Relaxed structures: Fm-3m CaSe(100) on I-42d AgInSe2(101)

7 cells of CaSe(100) on 3 of AgInSe2(101), with [001] along [010]; the film is strained by +3.5% and −3.9% in the plane and +0.3% along its normal. The learned potential PET-MAD placed the film on the substrate, for up to three pairs of terminations. DFT then relaxed up to 6 Å on each side of the interface, with the rest of the substrate held and the rest of the film rigid, and the same atoms of each slab alone.

The strained slab of Fm-3m CaSe(100) alone (49 Ca and 49 Se atoms), relaxed in r2SCAN+rVV10:
98
Lattice="6.1283 0 0 -3.0641 19.9169 0 0 0 32" pbc="T T F"
Se 3.344 1.293 7.077
Se 0.28 4.138 7.077
Se 3.345 6.986 7.077
Se 0.28 9.828 7.078
Se 3.345 12.675 7.078
Se 0.28 15.519 7.077
Se -2.783 18.364 7.077
Ca 0.285 1.291 7.195
Ca 3.346 4.138 7.196
Ca 0.281 6.982 7.196
Ca 3.343 9.829 7.196
Ca 0.281 12.673 7.197
Ca 3.348 15.518 7.197
Ca 0.279 18.363 7.195
Ca 3.348 1.292 10.046
Ca 0.282 4.136 10.045
Ca 3.344 6.981 10.047
Ca 0.279 9.827 10.046
Ca 3.344 12.671 10.048
Ca 0.282 15.518 10.047
Ca -2.784 18.362 10.045
Se 0.278 1.292 10.088
Se 3.341 4.138 10.089
Se 0.278 6.983 10.089
Se 3.342 9.827 10.089
Se 0.28 12.673 10.09
Se 3.342 15.518 10.09
Se 0.278 18.363 10.089
Ca 0.277 1.291 13.03
Se 3.342 1.291 13.03
Se 0.277 4.136 13.03
Ca 3.342 4.136 13.03
Ca 0.277 6.981 13.03
Se 3.342 6.981 13.03
Se 0.278 9.827 13.03
Ca 3.342 9.827 13.03
Ca 0.277 12.672 13.03
Se 3.342 12.672 13.03
Se 0.277 15.517 13.03
Ca 3.342 15.517 13.03
Se -2.787 18.363 13.03
Ca 0.277 18.363 13.03
Se 0.277 1.291 16
Ca 3.342 1.291 16
Ca 0.277 4.136 16
Se 3.342 4.136 16
Se 0.277 6.981 16
Ca 3.342 6.981 16
Ca 0.278 9.827 16
Se 3.342 9.827 16
Se 0.277 12.672 16
Ca 3.342 12.672 16
Ca 0.277 15.517 16
Se 3.342 15.517 16
Ca -2.787 18.363 16
Se 0.277 18.363 16
Ca 0.277 1.291 18.97
Se 3.342 1.291 18.97
Se 0.277 4.136 18.97
Ca 3.342 4.136 18.97
Ca 0.277 6.981 18.97
Se 3.342 6.981 18.97
Se 0.278 9.827 18.97
Ca 3.342 9.827 18.97
Ca 0.277 12.672 18.97
Se 3.342 12.672 18.97
Se 0.277 15.517 18.97
Ca 3.342 15.517 18.97
Se -2.787 18.363 18.97
Ca 0.277 18.363 18.97
Se 0.277 1.292 21.91
Se 3.341 4.138 21.91
Se 0.277 6.983 21.91
Se 3.341 9.828 21.91
Se 0.277 12.673 21.91
Se 3.341 15.519 21.91
Se 0.277 18.364 21.91
Ca 3.349 1.291 21.953
Ca 0.284 4.137 21.953
Ca 3.349 6.982 21.953
Ca 0.284 9.827 21.953
Ca 3.349 12.672 21.953
Ca 0.284 15.518 21.953
Ca -2.78 18.363 21.953
Ca 0.282 1.293 24.805
Ca 3.346 4.138 24.805
Ca 0.282 6.984 24.805
Ca 3.346 9.829 24.805
Ca 0.282 12.674 24.805
Ca 3.346 15.519 24.805
Ca 0.282 18.365 24.805
Se 3.345 1.294 24.924
Se 0.281 4.139 24.924
Se 3.345 6.984 24.924
Se 0.281 9.829 24.924
Se 3.345 12.675 24.924
Se 0.281 15.52 24.924
Se -2.784 18.365 24.924

The interface (30 Ag, 49 Ca, 30 In and 109 Se atoms), relaxed in r2SCAN+rVV10:
218
Lattice="6.1283 0 0 -3.0641 19.9169 0 0 0 60.48" pbc="T T F"
Se 4.744 5.175 7.037
Se 1.68 11.814 7.037
Se -1.385 18.453 7.037
Se 1.494 2.68 7.949
Se 4.558 9.319 7.949
Se 1.494 15.958 7.949
In 2.665 0.447 8.325
In -0.399 7.086 8.325
In 2.665 13.725 8.325
In 3.045 4.545 8.849
In -0.019 11.184 8.849
In 3.045 17.823 8.849
Se 4.777 0.036 9.699
Se 1.713 6.675 9.699
Se -1.352 13.314 9.699
Ag 0.228 2.178 10.181
Ag 3.292 8.817 10.181
Ag 0.228 15.456 10.181
Se 4.532 3.963 10.933
Se 1.467 10.602 10.933
Se -1.597 17.241 10.933
Ag -0.015 5.971 11.576
Ag 3.049 12.61 11.576
Ag -0.015 19.249 11.576
Se 1.532 1.38 12.333
Se 4.596 8.019 12.333
Se 1.532 14.658 12.333
In 3.064 3.378 12.984
In 0 10.017 12.984
In 3.064 16.656 12.984
Se 1.565 5.392 13.663
Se -1.5 12.031 13.663
Se 1.565 18.67 13.663
In 0 0.766 14.343
In 3.064 7.405 14.343
In 0 14.044 14.343
Se 4.596 2.764 14.994
Se 1.532 9.403 14.994
Se -1.532 16.042 14.994
Ag 0 4.793 15.702
Ag 3.064 11.432 15.702
Ag 0 18.071 15.702
Se 1.5 0.167 16.382
Se 4.564 6.806 16.382
Se 1.5 13.445 16.382
Ag 3.064 2.18 17.061
Ag 0 8.819 17.061
Ag 3.064 15.458 17.061
Se 1.532 4.209 17.77
Se -1.532 10.848 17.77
Se 1.532 17.486 17.77
In 3.064 6.207 18.42
In 0 12.846 18.42
In 3.064 19.485 18.42
Se 4.629 1.581 19.1
Se 1.565 8.22 19.1
Se -1.5 14.859 19.1
In 0 3.595 19.779
In 3.064 10.233 19.779
In 0 16.872 19.779
Se 4.596 5.593 20.43
Se 1.532 12.232 20.43
Se -1.532 18.871 20.43
Ag 3.064 0.982 21.139
Ag 0 7.621 21.139
Ag 3.064 14.26 21.139
Se 1.5 2.995 21.818
Se 4.564 9.634 21.818
Se 1.5 16.273 21.818
Ag 3.064 5.009 22.498
Ag 0 11.648 22.498
Ag 3.064 18.287 22.498
Se 4.596 0.398 23.206
Se 1.532 7.037 23.206
Se -1.532 13.676 23.206
In 0 2.396 23.857
In 3.064 9.035 23.857
In 0 15.674 23.857
Se 4.629 4.41 24.536
Se 1.565 11.049 24.536
Se -1.5 17.688 24.536
In 0 6.423 25.216
In 3.064 13.062 25.216
In 0 19.701 25.216
Se 1.532 1.782 25.867
Se 4.596 8.421 25.867
Se 1.532 15.06 25.867
Ag 3.064 3.811 26.575
Ag 0 10.449 26.575
Ag 3.064 17.088 26.575
Se 1.5 5.824 27.255
Se -1.565 12.463 27.255
Se 1.5 19.102 27.255
Ag 0 1.198 27.934
Ag 3.064 7.837 27.934
Ag 0 14.476 27.934
Se 4.612 3.228 28.617
Se 1.543 9.896 28.622
Se -1.523 16.515 28.634
In 0.01 5.206 29.291
In 3.095 11.858 29.322
In 0.046 18.449 29.315
Se 1.602 0.585 29.919
Se 4.658 7.255 29.89
Se 1.678 13.937 29.92
In 3.057 2.642 30.624
In 0.031 9.283 30.633
In 3.206 15.91 30.758
Se 1.656 4.775 31.266
Se 1.624 17.945 31.327
Se -1.551 11.241 31.375
Ag 5.798 0.446 31.59
Ag 2.811 7.36 31.609
Ag -0.187 13.524 31.597
Ag -0.027 3.296 32.336
Se 4.11 1.924 32.833
Se -1.619 15.215 32.804
Se 0.907 8.444 32.853
Ag 3.017 9.996 33.003
Ag -0.167 17.373 33.126
Se -0.4 12.664 35.547
Se -0.454 18.41 35.505
Ca 2.683 1.377 35.635
Se 2.559 4.199 35.596
Ca -0.34 9.819 35.63
Se 5.799 1.296 35.695
Ca -0.49 4.153 35.725
Se -0.524 6.974 35.685
Ca 2.575 7.011 35.688
Se 2.771 9.912 35.652
Ca 2.647 12.774 35.688
Ca -0.545 15.493 35.707
Se 2.474 15.588 35.719
Ca 2.602 18.393 35.708
Se 2.649 1.31 38.577
Ca 5.71 1.323 38.609
Se -0.463 4.162 38.622
Ca 2.599 4.17 38.575
Ca -0.465 7.01 38.599
Se 2.599 7.025 38.599
Se -0.398 9.858 38.582
Ca 2.665 9.865 38.624
Ca -0.43 12.694 38.56
Se 2.632 12.703 38.596
Se -0.491 15.55 38.611
Ca 2.576 15.55 38.616
Ca -0.447 18.39 38.602
Se 2.616 18.395 38.605
Ca 2.619 1.322 41.554
Se 5.683 1.322 41.554
Ca -0.445 4.167 41.554
Se 2.619 4.167 41.554
Se -0.445 7.012 41.554
Ca 2.619 7.012 41.554
Ca -0.445 9.858 41.554
Se 2.619 9.858 41.554
Se -0.445 12.703 41.554
Ca 2.619 12.703 41.554
Ca -0.445 15.548 41.554
Se 2.619 15.548 41.554
Se -0.445 18.394 41.554
Ca 2.619 18.394 41.554
Se 2.619 1.322 44.525
Ca 5.683 1.322 44.525
Se -0.445 4.167 44.525
Ca 2.619 4.167 44.525
Ca -0.445 7.012 44.525
Se 2.619 7.012 44.525
Se -0.445 9.858 44.525
Ca 2.619 9.858 44.525
Ca -0.445 12.703 44.525
Se 2.619 12.703 44.525
Se -0.445 15.548 44.525
Ca 2.619 15.548 44.525
Ca -0.445 18.394 44.525
Se 2.619 18.394 44.525
Ca 2.619 1.322 47.495
Se 5.683 1.322 47.495
Ca -0.445 4.167 47.495
Se 2.619 4.167 47.495
Se -0.445 7.012 47.495
Ca 2.619 7.012 47.495
Ca -0.445 9.858 47.495
Se 2.619 9.858 47.495
Se -0.445 12.703 47.495
Ca 2.619 12.703 47.495
Ca -0.445 15.548 47.495
Se 2.619 15.548 47.495
Se -0.445 18.394 47.495
Ca 2.619 18.394 47.495
Se 2.619 1.323 50.435
Se -0.445 4.169 50.435
Se 2.619 7.014 50.435
Se -0.445 9.859 50.435
Se 2.619 12.705 50.435
Se -0.445 15.55 50.435
Se 2.619 18.395 50.435
Ca 5.69 1.323 50.478
Ca 2.626 4.168 50.478
Ca -0.438 7.013 50.478
Ca 2.626 9.858 50.478
Ca -0.438 12.704 50.478
Ca 2.626 15.549 50.478
Ca -0.438 18.394 50.478
Ca 2.624 1.324 53.33
Ca -0.44 4.17 53.33
Ca 2.624 7.015 53.33
Ca -0.44 9.86 53.33
Ca 2.624 12.705 53.33
Ca -0.44 15.551 53.33
Ca 2.624 18.396 53.33
Se 5.686 1.325 53.448
Se 2.622 4.17 53.448
Se -0.442 7.015 53.448
Se 2.622 9.861 53.448
Se -0.442 12.706 53.448
Se 2.622 15.551 53.448
Se -0.442 18.396 53.448
